Relaxed surfaces of KNH2 (P21/m)

Miller indices refer to the conventional cell with roughly a = 4.5 Å, b = 3.9 Å, c = 6.2 Å, beta = 96.0°. A slab's termination, or an adsorbate's site, needn't be the most stable one. Unless it was free, the lattice is the bulk crystal's, which may come from another functional.

A (001) slab (12 H, 6 K and 6 N atoms), relaxed in r2SCAN:
24
Lattice="3.7529 0 0 0 4.5498 0 0 0 32.378" pbc="T T F"
H 2.035 3.724 7.773
H 3.594 3.724 7.773
N 2.815 3.725 8.437
K 0.938 1.448 8.883
K 2.815 3.736 11.22
N 0.938 1.402 11.664
H 0.152 1.47 12.315
H 1.725 1.47 12.315
H 2.028 3.083 13.92
H 3.601 3.083 13.92
N 2.815 3.149 14.572
K 0.938 0.816 15.015
K 2.815 3.116 17.363
N 0.938 0.783 17.806
H 0.152 0.849 18.458
H 1.725 0.849 18.458
H 2.028 2.462 20.063
H 3.601 2.462 20.063
N 2.815 2.53 20.714
K 0.938 0.196 21.158
K 2.815 2.484 23.495
N 0.938 0.207 23.941
H 0.159 0.208 24.605
H 1.718 0.208 24.605

A (110) slab (16 H, 8 K and 8 N atoms), relaxed in r2SCAN:
32
Lattice="5.8978 0 0 -0.4765 6.153 0 0 0 25.7558" pbc="T T F"
H 5.581 1.537 7.482
H 2.614 5.056 7.781
N 5.567 1.616 8.505
K 2.514 1.984 8.589
N 2.568 4.699 8.741
H 4.992 0.807 8.756
K 5.49 4.437 8.752
H 2.24 5.518 9.258
H 3.555 0.722 10.743
H 0.603 5.301 11.081
K 0.039 1.822 11.292
N 3.019 1.346 11.352
K 3.005 4.137 11.496
N 0.002 4.618 11.551
H 2.489 0.667 11.904
H 5.463 5.21 12.262
H 1.08 0.573 13.494
H 4.054 5.116 13.852
N 0.643 1.165 14.205
K 3.538 1.646 14.26
N 3.524 4.437 14.404
K 0.606 3.961 14.464
H 0.042 0.482 14.674
H 2.988 5.062 15.012
H 4.304 0.265 16.498
N 3.975 1.084 17.015
K 1.053 1.346 17.004
H 1.551 4.976 16.999
K 4.029 3.799 17.167
N 0.977 4.167 17.251
H 3.929 0.727 17.974
H 0.962 4.246 18.273

A (111) slab (20 H, 10 K and 10 N atoms), relaxed in r2SCAN:
40
Lattice="5.8978 0 0 1.9115 6.9653 0 0 0 29.0047" pbc="T T F"
H 2.007 3.962 7.839
H 1.95 2.524 8.491
N 1.986 3.512 8.761
K 4.92 3.811 8.958
H 5.01 6.915 9.528
K 1.953 5.885 10.139
N 4.887 6.183 10.234
H 5.963 1.836 10.324
H 4.661 6.731 11.067
H 4.812 1.199 11.204
N 5.422 2.021 11.174
K 2.422 2.499 11.355
K 5.378 4.512 12.513
H 2.964 5.729 12.58
N 2.382 4.905 12.757
H 3.553 0.436 12.905
H 1.939 5.172 13.64
N 3.025 0.699 13.741
K 5.942 1.105 13.904
H 4.39 6.814 13.9
K 2.989 3.127 15.101
H 6.453 4.383 15.105
N 5.906 3.533 15.263
H 3.006 6.025 15.365
H 5.378 3.796 16.099
N 2.562 6.292 16.247
H 1.981 5.468 16.424
K 5.465 6.685 16.492
K 0.611 1.733 17.649
N 3.509 2.211 17.831
H 4.119 3.033 17.801
H 6.182 4.466 17.937
H 2.968 2.396 18.681
N 5.956 5.015 18.77
K 2.992 5.312 18.866
H 5.832 4.282 19.476
K 4.011 0.421 20.047
N 1.047 0.72 20.244
H 1.083 1.708 20.514
H 1.027 0.27 21.165

A (11-1) slab (16 H, 8 K and 8 N atoms), relaxed in r2SCAN:
32
Lattice="5.8978 0 0 -2.8645 6.6306 0 0 0 26.4138" pbc="T T F"
H 2.586 3.224 7.674
H 2.498 4.57 8.498
N 2.56 3.558 8.643
K -0.394 3.309 8.86
H 5.54 0.155 9.163
K 2.499 1.115 9.818
N 5.503 0.813 9.947
H 0.673 5.204 10.51
H 5.102 0.229 10.685
N 0.021 4.814 11.196
K 3.049 4.35 11.331
H -0.4 5.663 11.58
H 3.537 0.996 12.264
K 0.043 2.245 12.316
N 3.04 1.834 12.581
H -1.85 6.273 13.056
H 2.496 1.45 13.358
N -2.395 5.889 13.833
H -0.027 0.097 14.149
K 0.603 5.478 14.097
H 1.046 2.06 14.834
K 3.495 3.373 15.083
N 0.625 2.909 15.218
H 4.306 0.864 15.729
H -0.027 2.519 15.904
N 3.905 0.28 16.467
K -1.854 6.608 16.596
H 3.868 0.938 17.251
K 1.039 4.414 17.554
N 3.983 4.165 17.771
H 4.046 3.153 17.916
H -1.941 4.499 18.739
